Relaxed structures from a DFT study of Si at the coincidence interface of Ru(0001) with bcc Ta(110)

They can include metastable forms and reference structures, such as a clean host or a free molecule. Learned potentials proposed many of the starting structures, and made any amorphous part.

A periodic cell (Ru83SiTa40), relaxed in r2SCAN with the first 22 atoms held:
124
Lattice="-4.0563 7.0257 0 -6.7605 -7.0257 0 -0.5443 -0.341 24.4468" pbc="T T T"
Ta -5.84 -5.061 20.402
Ta -8.843 -3.606 20.443
Ta -6.482 -2.196 20.449
Ta -9.472 -0.865 20.43
Ta -4.063 -0.865 20.43
Ta -7.08 0.648 20.432
Ta -1.671 0.648 20.432
Ta -4.488 1.965 20.402
Ta -7.491 3.42 20.443
Ta -5.131 4.83 20.449
Ru -6.695 -4.581 22.696
Ru -5.197 -2.349 22.712
Ru -7.977 -2.241 22.729
Ru -2.569 -2.241 22.729
Ru -9.255 0.135 22.736
Ru -3.846 0.135 22.736
Ru -7.994 2.344 22.735
Ru -2.585 2.344 22.735
Ru -5.344 2.445 22.696
Ru -3.846 4.677 22.712
Ru -6.494 -0.021 22.759
Ru -1.085 -0.021 22.759
Ru -6.036 -5.835 0.429
Ru -7.419 -3.495 0.424
Ru -4.707 -3.518 0.416
Ru -6.034 -1.182 0.428
Ru -8.754 -1.15 0.42
Ru -3.345 -1.148 0.421
Ru -7.367 1.169 0.446
Ru -4.684 1.19 0.43
Ru -1.959 1.169 0.445
Ru -6.067 3.531 0.424
Ru -3.354 3.509 0.413
Ru -4.681 5.842 0.424
Ru -6.044 -4.274 2.534
Ru -7.391 -1.939 2.529
Ru -4.678 -1.947 2.53
Ru -1.982 -1.939 2.53
Ru -8.737 0.403 2.532
Ru -6.028 0.396 2.536
Ru -3.329 0.403 2.53
Ru -0.62 0.396 2.535
Ru -7.394 2.743 2.532
Ru -1.985 2.742 2.532
Ru -4.693 2.754 2.53
Ru -3.326 5.081 2.539
Ru -6.031 -5.835 4.683
Ru -7.385 -3.498 4.687
Ru -4.682 -3.497 4.686
Ru -8.735 -1.155 4.675
Ru -6.028 -1.154 4.672
Ru -3.327 -1.156 4.674
Ru -7.385 1.19 4.676
Ru -4.68 1.189 4.672
Ru -1.977 1.189 4.675
Ru -6.033 3.528 4.684
Ru -3.33 3.53 4.679
Ru -4.678 5.873 4.673
Ru -6.028 -4.275 6.836
Ru -7.359 -1.94 6.807
Ru -4.664 -1.927 6.824
Ru -1.954 -1.938 6.817
Ru -8.733 0.407 6.811
Ru -6.036 0.416 6.813
Ru -3.322 0.407 6.813
Ru -0.625 0.429 6.808
Ru -7.377 2.761 6.832
Ru -4.679 2.752 6.818
Ru -1.974 2.763 6.825
Ru -3.319 5.097 6.827
Ru -6.035 -5.844 8.931
Ru -7.377 -3.486 8.947
Ru -4.672 -3.468 8.928
Ru -8.696 -1.171 8.905
Ru -3.261 -1.165 8.906
Ru -6.009 -1.132 8.917
Ru -7.407 1.2 8.924
Ru -4.675 1.177 8.915
Ru -2.001 1.219 8.921
Ru -3.33 3.557 8.918
Ru -4.661 5.902 8.909
Ru -6.018 3.532 8.956
Si -9.976 -1.808 10.986
Ru -6.074 0.522 11.033
Ru -6 -4.336 11.069
Ru -7.145 -1.979 11.113
Ru -4.586 -1.869 11.053
Ru -8.755 0.347 11.061
Ru -3.337 0.339 11.058
Ru -0.711 0.601 11.072
Ru -4.652 2.657 11.073
Ru -7.435 2.782 11.104
Ru -2.028 2.875 11.136
Ru -5.723 5.02 11.169
Ta -10.918 -0.23 13.343
Ta -3.714 4.017 13.349
Ta -7.419 -4.368 13.375
Ta -5.035 -2.996 13.354
Ta -8.108 -1.526 13.356
Ta -2.678 -1.51 13.376
Ta -5.508 -0.208 13.361
Ta -8.491 1.281 13.381
Ta -3.076 1.304 13.373
Ta -6.09 2.663 13.363
Ta -5.957 -5.045 15.724
Ta -8.925 -3.658 15.717
Ta -6.51 -2.245 15.735
Ta -9.477 -0.837 15.722
Ta -4.072 -0.839 15.725
Ta -7.023 0.549 15.731
Ta -1.614 0.556 15.735
Ta -4.606 1.981 15.73
Ta -7.561 3.368 15.728
Ta -5.148 4.779 15.73
Ta -7.406 -4.346 18.048
Ta -5.002 -2.921 18.07
Ta -7.965 -1.546 18.066
Ta -2.556 -1.542 18.066
Ta -10.953 -0.119 18.064
Ta -5.549 -0.116 18.064
Ta -8.502 1.284 18.068
Ta -3.096 1.283 18.07
Ta -6.054 2.684 18.052
Ta -3.649 4.102 18.067

A periodic cell (Ru83SiTa40), relaxed in r2SCAN with the first 22 atoms held:
124
Lattice="-4.0563 7.0257 0 -6.7605 -7.0257 0 -0.5443 -0.341 24.4468" pbc="T T T"
Ta -5.84 -5.061 20.402
Ta -8.843 -3.606 20.443
Ta -6.482 -2.196 20.449
Ta -9.472 -0.865 20.43
Ta -4.063 -0.865 20.43
Ta -7.08 0.648 20.432
Ta -1.671 0.648 20.432
Ta -4.488 1.965 20.402
Ta -7.491 3.42 20.443
Ta -5.131 4.83 20.449
Ru -6.695 -4.581 22.696
Ru -5.197 -2.349 22.712
Ru -7.977 -2.241 22.729
Ru -2.569 -2.241 22.729
Ru -9.255 0.135 22.736
Ru -3.846 0.135 22.736
Ru -7.994 2.344 22.735
Ru -2.585 2.344 22.735
Ru -5.344 2.445 22.696
Ru -3.846 4.677 22.712
Ru -6.494 -0.021 22.759
Ru -1.085 -0.021 22.759
Ru -6.05 -5.85 0.429
Ru -7.433 -3.509 0.421
Ru -4.721 -3.532 0.417
Ru -8.767 -1.162 0.421
Ru -6.048 -1.197 0.427
Ru -3.358 -1.161 0.42
Ru -7.381 1.154 0.447
Ru -4.697 1.176 0.426
Ru -1.973 1.153 0.443
Ru -6.081 3.516 0.422
Ru -3.369 3.494 0.415
Ru -4.696 5.83 0.427
Ru -6.07 -4.298 2.534
Ru -7.416 -1.963 2.529
Ru -4.703 -1.971 2.526
Ru -2.007 -1.964 2.527
Ru -8.762 0.378 2.534
Ru -6.052 0.368 2.537
Ru -3.353 0.378 2.544
Ru -0.644 0.369 2.538
Ru -7.418 2.716 2.53
Ru -4.717 2.727 2.534
Ru -2.01 2.717 2.529
Ru -3.352 5.054 2.527
Ru -6.069 -5.876 4.67
Ru -7.421 -3.533 4.682
Ru -4.72 -3.535 4.678
Ru -8.775 -1.194 4.681
Ru -6.068 -1.192 4.682
Ru -3.365 -1.195 4.676
Ru -7.424 1.149 4.673
Ru -2.014 1.149 4.671
Ru -4.717 1.152 4.669
Ru -6.07 3.488 4.678
Ru -3.367 3.493 4.688
Ru -4.715 5.833 4.684
Ru -6.07 -4.329 6.825
Ru -7.414 -1.985 6.82
Ru -4.72 -1.976 6.81
Ru -1.999 -1.992 6.809
Ru -8.789 0.361 6.824
Ru -6.089 0.362 6.809
Ru -3.377 0.359 6.824
Ru -0.676 0.369 6.813
Ru -7.43 2.708 6.824
Ru -4.718 2.696 6.826
Ru -2.024 2.715 6.815
Ru -3.374 5.047 6.83
Ru -6.114 -5.909 8.946
Ru -7.416 -3.565 8.914
Ru -4.729 -3.522 8.929
Ru -8.757 -1.218 8.904
Ru -6.077 -1.193 8.931
Ru -3.337 -1.214 8.904
Ru -7.464 1.15 8.923
Ru -4.742 1.108 8.931
Ru -2.05 1.155 8.902
Ru -6.064 3.447 8.92
Ru -3.387 3.489 8.947
Ru -4.73 5.839 8.94
Si -3.433 0.23 10.975
Ru -6.026 -4.38 11.095
Ru -7.325 -2.1 11.058
Ru -4.675 -1.907 11.068
Ru -8.861 0.298 11.056
Ru -6.28 0.367 11.111
Ru -4.67 2.547 11.138
Ru -7.446 2.744 11.055
Ru -2.038 2.766 11.06
Ru -5.905 4.861 11.084
Ru -3.332 5.129 11.072
Ru -0.907 0.391 11.152
Ta -2.566 -1.381 13.333
Ta -2.97 1.409 13.349
Ta -7.367 -4.256 13.355
Ta -4.958 -2.895 13.367
Ta -7.959 -1.393 13.367
Ta -10.79 -0.093 13.396
Ta -5.364 -0.068 13.373
Ta -8.389 1.387 13.357
Ta -6.031 2.782 13.364
Ta -3.604 4.119 13.367
Ta -5.888 -4.957 15.73
Ta -8.845 -3.568 15.732
Ta -6.432 -2.153 15.732
Ta -9.395 -0.753 15.729
Ta -3.991 -0.756 15.716
Ta -6.944 0.641 15.738
Ta -1.547 0.647 15.729
Ta -4.525 2.069 15.72
Ta -7.496 3.453 15.718
Ta -5.083 4.869 15.729
Ta -6.018 2.73 18.045
Ta -7.371 -4.297 18.051
Ta -4.962 -2.878 18.067
Ta -7.922 -1.497 18.067
Ta -2.515 -1.495 18.064
Ta -10.917 -0.069 18.063
Ta -5.505 -0.068 18.061
Ta -8.464 1.332 18.074
Ta -3.056 1.332 18.069
Ta -3.611 4.149 18.069

A periodic cell (Ru83SiTa40), relaxed in r2SCAN with the first 22 atoms held:
124
Lattice="-4.0563 7.0257 0 -6.7605 -7.0257 0 -0.5443 -0.341 24.4468" pbc="T T T"
Ta -5.84 -5.061 20.402
Ta -8.843 -3.606 20.443
Ta -6.482 -2.196 20.449
Ta -9.472 -0.865 20.43
Ta -4.063 -0.865 20.43
Ta -7.08 0.648 20.432
Ta -1.671 0.648 20.432
Ta -4.488 1.965 20.402
Ta -7.491 3.42 20.443
Ta -5.131 4.83 20.449
Ru -6.695 -4.581 22.696
Ru -5.197 -2.349 22.712
Ru -7.977 -2.241 22.729
Ru -2.569 -2.241 22.729
Ru -9.255 0.135 22.736
Ru -3.846 0.135 22.736
Ru -7.994 2.344 22.735
Ru -2.585 2.344 22.735
Ru -5.344 2.445 22.696
Ru -3.846 4.677 22.712
Ru -6.494 -0.021 22.759
Ru -1.085 -0.021 22.759
Ru -6.031 -5.849 0.426
Ru -7.414 -3.508 0.421
Ru -4.702 -3.531 0.414
Ru -8.747 -1.161 0.419
Ru -6.028 -1.195 0.425
Ru -3.339 -1.161 0.419
Ru -7.361 1.156 0.445
Ru -4.679 1.178 0.428
Ru -1.953 1.156 0.442
Ru -6.062 3.518 0.422
Ru -3.349 3.496 0.414
Ru -4.676 5.831 0.425
Ru -6.034 -4.296 2.534
Ru -7.38 -1.961 2.528
Ru -4.67 -1.968 2.526
Ru -1.975 -1.961 2.527
Ru -8.726 0.38 2.53
Ru -6.019 0.371 2.536
Ru -3.319 0.38 2.53
Ru -0.611 0.373 2.545
Ru -7.384 2.721 2.53
Ru -4.684 2.73 2.529
Ru -1.974 2.721 2.526
Ru -3.317 5.057 2.524
Ru -6.015 -5.87 4.666
Ru -7.369 -3.529 4.683
Ru -4.666 -3.526 4.679
Ru -8.718 -1.19 4.676
Ru -6.014 -1.187 4.684
Ru -3.315 -1.189 4.674
Ru -7.365 1.156 4.677
Ru -4.668 1.157 4.671
Ru -1.966 1.155 4.673
Ru -6.022 3.493 4.675
Ru -3.316 3.494 4.675
Ru -4.662 5.836 4.671
Ru -6.011 -4.311 6.812
Ru -7.344 -1.99 6.826
Ru -4.643 -1.968 6.834
Ru -8.704 0.359 6.796
Ru -6.014 0.375 6.823
Ru -3.316 0.355 6.805
Ru -0.606 0.374 6.809
Ru -7.37 2.72 6.833
Ru -4.658 2.71 6.824
Ru -1.949 2.729 6.806
Ru -6.011 5.045 6.804
Ru -3.288 5.046 6.8
Ru -5.997 -5.887 8.876
Ru -4.678 -3.535 8.95
Ru -8.662 -1.215 8.899
Ru -5.991 -1.192 8.94
Ru -3.249 -1.204 8.925
Ru -4.654 1.141 8.93
Ru -7.382 1.167 8.92
Ru -1.988 1.17 8.891
Ru -6.007 3.49 8.94
Ru -3.305 3.492 8.919
Ru -4.627 5.819 8.876
Ru -7.348 -3.572 8.97
Si -0.716 0.397 10.774
Ru -9.958 -1.938 11.039
Ru -8.709 0.293 11.037
Ru -6.074 0.451 11.034
Ru -7.174 -2.082 11.134
Ru -4.574 -1.912 11.073
Ru -3.326 0.321 11.112
Ru -4.636 2.648 11.085
Ru -7.407 2.768 11.103
Ru -2.019 2.797 11.143
Ru -5.832 5.043 11.139
Ru -6.083 -4.553 11.197
Ta -10.933 -0.07 13.247
Ta -7.466 -4.247 13.415
Ta -5.032 -2.949 13.361
Ta -2.677 -1.455 13.394
Ta -8.093 -1.446 13.374
Ta -5.503 -0.169 13.383
Ta -8.491 1.343 13.377
Ta -3.145 1.4 13.395
Ta -6.083 2.71 13.367
Ta -3.743 4.164 13.364
Ta -5.953 -4.975 15.744
Ta -8.935 -3.583 15.737
Ta -9.508 -0.76 15.692
Ta -4.067 -0.782 15.735
Ta -7.022 0.602 15.738
Ta -1.608 0.62 15.704
Ta -4.613 2.044 15.739
Ta -7.56 3.418 15.734
Ta -5.163 4.85 15.747
Ta -6.506 -2.187 15.751
Ta -7.408 -4.305 18.054
Ta -4.997 -2.896 18.077
Ta -7.971 -1.509 18.065
Ta -2.551 -1.511 18.068
Ta -10.957 -0.076 18.057
Ta -5.547 -0.094 18.071
Ta -8.5 1.312 18.07
Ta -3.091 1.318 18.068
Ta -6.051 2.706 18.058
Ta -3.652 4.14 18.07

A periodic cell (Ru83SiTa40), relaxed in r2SCAN with the first 22 atoms held:
124
Lattice="-4.0563 7.0257 0 -6.7605 -7.0257 0 -0.5443 -0.341 24.4468" pbc="T T T"
Ta -5.84 -5.061 20.402
Ta -8.843 -3.606 20.443
Ta -6.482 -2.196 20.449
Ta -9.472 -0.865 20.43
Ta -4.063 -0.865 20.43
Ta -7.08 0.648 20.432
Ta -1.671 0.648 20.432
Ta -4.488 1.965 20.402
Ta -7.491 3.42 20.443
Ta -5.131 4.83 20.449
Ru -6.695 -4.581 22.696
Ru -5.197 -2.349 22.712
Ru -7.977 -2.241 22.729
Ru -2.569 -2.241 22.729
Ru -9.255 0.135 22.736
Ru -3.846 0.135 22.736
Ru -7.994 2.344 22.735
Ru -2.585 2.344 22.735
Ru -5.344 2.445 22.696
Ru -3.846 4.677 22.712
Ru -6.494 -0.021 22.759
Ru -1.085 -0.021 22.759
Ru -6.055 -5.837 0.426
Ru -7.439 -3.495 0.419
Ru -4.726 -3.519 0.413
Ru -8.773 -1.151 0.42
Ru -6.055 -1.184 0.424
Ru -3.365 -1.15 0.422
Ru -7.386 1.168 0.443
Ru -4.704 1.189 0.427
Ru -1.979 1.167 0.443
Ru -6.087 3.53 0.422
Ru -3.375 3.506 0.412
Ru -4.703 5.842 0.428
Ru -6.079 -4.276 2.529
Ru -7.427 -1.942 2.536
Ru -4.714 -1.948 2.526
Ru -2.019 -1.942 2.528
Ru -8.772 0.402 2.528
Ru -6.063 0.393 2.536
Ru -3.364 0.402 2.53
Ru -0.657 0.392 2.533
Ru -7.428 2.739 2.53
Ru -4.728 2.749 2.533
Ru -2.021 2.74 2.529
Ru -3.363 5.076 2.524
Ru -6.087 -5.84 4.664
Ru -7.44 -3.504 4.674
Ru -4.733 -3.5 4.679
Ru -8.792 -1.156 4.674
Ru -6.082 -1.158 4.67
Ru -3.378 -1.158 4.677
Ru -7.438 1.185 4.675
Ru -4.73 1.188 4.675
Ru -2.034 1.181 4.67
Ru -6.086 3.523 4.685
Ru -3.383 3.525 4.677
Ru -4.735 5.868 4.673
Ru -6.077 -4.282 6.8
Ru -7.439 -1.941 6.808
Ru -4.73 -1.943 6.806
Ru -2.033 -1.941 6.817
Ru -8.804 0.42 6.798
Ru -6.104 0.422 6.802
Ru -3.395 0.401 6.831
Ru -0.699 0.419 6.82
Ru -7.458 2.748 6.835
Ru -4.732 2.747 6.831
Ru -2.052 2.752 6.814
Ru -3.402 5.081 6.803
Ru -6.136 -5.831 8.92
Ru -7.447 -3.524 8.889
Ru -4.763 -3.479 8.95
Ru -3.384 -1.176 8.923
Ru -8.81 -1.145 8.854
Ru -6.08 -1.138 8.879
Ru -7.485 1.19 8.936
Ru -4.774 1.168 8.937
Ru -2.078 1.226 8.943
Ru -6.093 3.508 8.933
Ru -3.392 3.545 8.949
Ru -4.755 5.893 8.919
Si -7.366 -1.966 10.758
Ru -8.91 0.37 11.037
Ru -6.005 5.024 11.027
Ru -3.391 5.181 11.043
Ru -6.032 -4.365 11.144
Ru -4.741 -1.88 11.114
Ru -3.483 0.347 11.078
Ru -6.227 0.431 11.147
Ru -0.815 0.49 11.114
Ru -4.706 2.667 11.09
Ru -7.479 2.791 11.09
Ru -8.763 -4.071 11.204
Ta -7.895 -1.529 13.246
Ta -7.32 -4.367 13.418
Ta -4.87 -3.002 13.386
Ta -2.545 -1.439 13.379
Ta -10.77 -0.158 13.381
Ta -5.36 -0.134 13.41
Ta -8.326 1.251 13.365
Ta -2.96 1.327 13.369
Ta -5.999 2.738 13.36
Ta -3.557 4.065 13.365
Ta -5.852 -5.035 15.738
Ta -8.834 -3.643 15.74
Ta -6.421 -2.227 15.71
Ta -9.353 -0.835 15.685
Ta -3.976 -0.816 15.735
Ta -4.523 2.015 15.735
Ta -7.47 3.392 15.738
Ta -5.06 4.814 15.73
Ta -6.926 0.573 15.752
Ta -1.522 0.58 15.757
Ta -7.361 -4.337 18.054
Ta -4.958 -2.909 18.068
Ta -7.913 -1.536 18.059
Ta -2.504 -1.522 18.073
Ta -10.898 -0.107 18.063
Ta -5.503 -0.102 18.067
Ta -8.455 1.295 18.075
Ta -3.052 1.3 18.08
Ta -6.012 2.704 18.056
Ta -3.603 4.116 18.069

A periodic cell (Ru83SiTa40), relaxed in r2SCAN with the first 22 atoms held:
124
Lattice="-4.0563 7.0257 0 -6.7605 -7.0257 0 -0.5443 -0.341 24.4468" pbc="T T T"
Ta -5.84 -5.061 20.402
Ta -8.843 -3.606 20.443
Ta -6.482 -2.196 20.449
Ta -9.472 -0.865 20.43
Ta -4.063 -0.865 20.43
Ta -7.08 0.648 20.432
Ta -1.671 0.648 20.432
Ta -4.488 1.965 20.402
Ta -7.491 3.42 20.443
Ta -5.131 4.83 20.449
Ru -6.695 -4.581 22.696
Ru -5.197 -2.349 22.712
Ru -7.977 -2.241 22.729
Ru -2.569 -2.241 22.729
Ru -9.255 0.135 22.736
Ru -3.846 0.135 22.736
Ru -7.994 2.344 22.735
Ru -2.585 2.344 22.735
Ru -5.344 2.445 22.696
Ru -3.846 4.677 22.712
Ru -6.494 -0.021 22.759
Ru -1.085 -0.021 22.759
Ru -6.036 -5.837 0.428
Ru -7.418 -3.496 0.424
Ru -4.706 -3.519 0.416
Ru -8.752 -1.15 0.421
Ru -6.034 -1.185 0.428
Ru -3.344 -1.15 0.421
Ru -7.366 1.167 0.444
Ru -4.683 1.19 0.426
Ru -1.959 1.168 0.445
Ru -6.066 3.53 0.421
Ru -3.355 3.506 0.414
Ru -4.682 5.841 0.426
Ru -6.042 -4.276 2.533
Ru -7.39 -1.94 2.529
Ru -4.677 -1.949 2.526
Ru -1.981 -1.94 2.528
Ru -8.734 0.401 2.533
Ru -6.026 0.392 2.534
Ru -3.326 0.4 2.53
Ru -0.62 0.391 2.536
Ru -7.391 2.739 2.529
Ru -1.984 2.74 2.531
Ru -4.69 2.75 2.544
Ru -3.326 5.077 2.525
Ru -6.03 -5.841 4.675
Ru -7.382 -3.502 4.676
Ru -4.681 -3.499 4.677
Ru -8.732 -1.157 4.676
Ru -6.028 -1.159 4.673
Ru -3.324 -1.161 4.674
Ru -7.382 1.185 4.683
Ru -4.677 1.185 4.67
Ru -1.973 1.184 4.685
Ru -6.032 3.524 4.676
Ru -3.327 3.527 4.677
Ru -4.674 5.868 4.683
Ru -6.025 -4.278 6.822
Ru -7.362 -1.943 6.817
Ru -4.664 -1.931 6.823
Ru -1.953 -1.945 6.815
Ru -8.725 0.404 6.82
Ru -6.029 0.415 6.807
Ru -3.314 0.399 6.808
Ru -0.627 0.412 6.826
Ru -7.381 2.749 6.821
Ru -4.67 2.745 6.829
Ru -1.97 2.754 6.82
Ru -3.313 5.1 6.813
Ru -6.025 -5.843 8.92
Ru -7.378 -3.504 8.94
Ru -4.686 -3.474 8.921
Ru -8.675 -1.164 8.906
Ru -3.272 -1.175 8.898
Ru -6.005 -1.129 8.92
Ru -7.4 1.205 8.935
Ru -4.667 1.188 8.921
Ru -1.997 1.206 8.933
Ru -6.017 3.509 8.93
Ru -3.331 3.554 8.913
Ru -4.66 5.88 8.928
Ru -4.608 -1.874 11.05
Ru -10.003 -1.845 11.047
Ru -0.672 0.513 11.046
Si -4.589 2.656 11.012
Ru -6.001 -4.333 11.068
Ru -7.221 -1.961 11.101
Ru -8.762 0.337 11.067
Ru -3.29 0.281 11.078
Ru -6.063 0.54 11.079
Ru -7.466 2.785 11.092
Ru -2.052 2.805 11.118
Ru -5.844 4.979 11.139
Ta -6.089 2.661 13.329
Ta -3.705 4.032 13.327
Ta -7.431 -4.355 13.361
Ta -5.034 -2.994 13.351
Ta -8.09 -1.514 13.389
Ta -2.676 -1.519 13.4
Ta -10.912 -0.203 13.367
Ta -5.506 -0.213 13.373
Ta -8.477 1.291 13.382
Ta -3.068 1.287 13.365
Ta -5.952 -5.032 15.725
Ta -8.917 -3.654 15.713
Ta -6.505 -2.237 15.746
Ta -9.476 -0.834 15.729
Ta -4.063 -0.827 15.729
Ta -7.015 0.56 15.739
Ta -1.603 0.555 15.733
Ta -4.601 1.986 15.711
Ta -7.559 3.373 15.726
Ta -5.146 4.78 15.734
Ta -7.405 -4.339 18.048
Ta -6.05 2.686 18.047
Ta -4.998 -2.918 18.071
Ta -7.963 -1.539 18.07
Ta -2.551 -1.539 18.069
Ta -10.951 -0.114 18.068
Ta -5.543 -0.113 18.067
Ta -8.5 1.29 18.069
Ta -3.09 1.289 18.066
Ta -3.647 4.104 18.065

A periodic cell (Ru83SiTa40), relaxed in r2SCAN with the first 22 atoms held:
124
Lattice="-4.0563 7.0257 0 -6.7605 -7.0257 0 -0.5443 -0.341 24.4468" pbc="T T T"
Ta -5.84 -5.061 20.402
Ta -8.843 -3.606 20.443
Ta -6.482 -2.196 20.449
Ta -9.472 -0.865 20.43
Ta -4.063 -0.865 20.43
Ta -7.08 0.648 20.432
Ta -1.671 0.648 20.432
Ta -4.488 1.965 20.402
Ta -7.491 3.42 20.443
Ta -5.131 4.83 20.449
Ru -6.695 -4.581 22.696
Ru -5.197 -2.349 22.712
Ru -7.977 -2.241 22.729
Ru -2.569 -2.241 22.729
Ru -9.255 0.135 22.736
Ru -3.846 0.135 22.736
Ru -7.994 2.344 22.735
Ru -2.585 2.344 22.735
Ru -5.344 2.445 22.696
Ru -3.846 4.677 22.712
Ru -6.494 -0.021 22.759
Ru -1.085 -0.021 22.759
Ru -6.052 -5.849 0.428
Ru -7.437 -3.51 0.42
Ru -4.724 -3.531 0.415
Ru -8.771 -1.162 0.422
Ru -6.051 -1.196 0.428
Ru -3.363 -1.162 0.423
Ru -7.384 1.155 0.445
Ru -4.701 1.177 0.428
Ru -1.976 1.157 0.443
Ru -6.085 3.517 0.423
Ru -3.371 3.494 0.412
Ru -4.699 5.83 0.426
Ru -6.076 -4.298 2.533
Ru -7.423 -1.963 2.526
Ru -4.71 -1.969 2.526
Ru -2.015 -1.963 2.525
Ru -8.768 0.379 2.533
Ru -6.059 0.371 2.539
Ru -3.36 0.38 2.531
Ru -0.65 0.371 2.535
Ru -7.423 2.717 2.533
Ru -4.723 2.728 2.531
Ru -2.015 2.719 2.542
Ru -3.357 5.057 2.526
Ru -6.078 -5.873 4.679
Ru -7.429 -3.535 4.681
Ru -4.726 -3.531 4.676
Ru -8.783 -1.19 4.686
Ru -6.077 -1.19 4.676
Ru -3.375 -1.193 4.675
Ru -7.432 1.149 4.678
Ru -4.727 1.152 4.678
Ru -2.022 1.152 4.671
Ru -6.079 3.49 4.679
Ru -3.377 3.495 4.673
Ru -4.724 5.836 4.673
Ru -6.073 -4.328 6.818
Ru -7.433 -1.982 6.809
Ru -4.736 -1.978 6.816
Ru -2.021 -1.985 6.811
Ru -8.798 0.358 6.833
Ru -6.095 0.369 6.825
Ru -3.392 0.362 6.81
Ru -0.687 0.374 6.814
Ru -7.441 2.709 6.825
Ru -4.729 2.701 6.816
Ru -2.037 2.711 6.83
Ru -3.381 5.058 6.811
Ru -6.118 -5.898 8.939
Ru -7.436 -3.575 8.906
Ru -4.739 -3.521 8.926
Ru -8.777 -1.226 8.92
Ru -6.102 -1.2 8.932
Ru -3.367 -1.222 8.901
Ru -4.759 1.122 8.938
Ru -7.469 1.151 8.93
Ru -2.069 1.16 8.912
Ru -6.075 3.455 8.922
Ru -3.391 3.495 8.921
Ru -4.745 5.844 8.918
Si -2.11 2.798 11.014
Ru -6.003 4.96 11.026
Ru -6.004 -4.378 11.087
Ru -7.401 -2.102 11.062
Ru -4.707 -1.891 11.067
Ru -8.859 0.311 11.065
Ru -3.469 0.285 11.052
Ru -6.223 0.373 11.109
Ru -0.831 0.453 11.141
Ru -4.676 2.616 11.117
Ru -7.469 2.751 11.07
Ru -3.406 5.201 11.087
Ta -7.339 -4.224 13.324
Ta -2.942 1.394 13.333
Ta -4.927 -2.894 13.37
Ta -7.927 -1.375 13.383
Ta -2.528 -1.377 13.358
Ta -10.764 -0.061 13.415
Ta -5.348 -0.062 13.397
Ta -8.366 1.388 13.364
Ta -6.004 2.797 13.352
Ta -3.581 4.131 13.352
Ta -5.868 -4.958 15.731
Ta -8.83 -3.569 15.712
Ta -6.418 -2.157 15.731
Ta -9.384 -0.76 15.728
Ta -3.972 -0.75 15.726
Ta -1.529 0.65 15.736
Ta -4.512 2.074 15.714
Ta -7.479 3.453 15.724
Ta -5.071 4.875 15.73
Ta -6.927 0.642 15.751
Ta -7.365 -4.298 18.047
Ta -6.011 2.729 18.047
Ta -4.957 -2.879 18.067
Ta -7.913 -1.496 18.067
Ta -2.507 -1.496 18.069
Ta -10.909 -0.07 18.064
Ta -5.497 -0.068 18.068
Ta -8.458 1.333 18.076
Ta -3.047 1.335 18.066
Ta -3.605 4.148 18.066
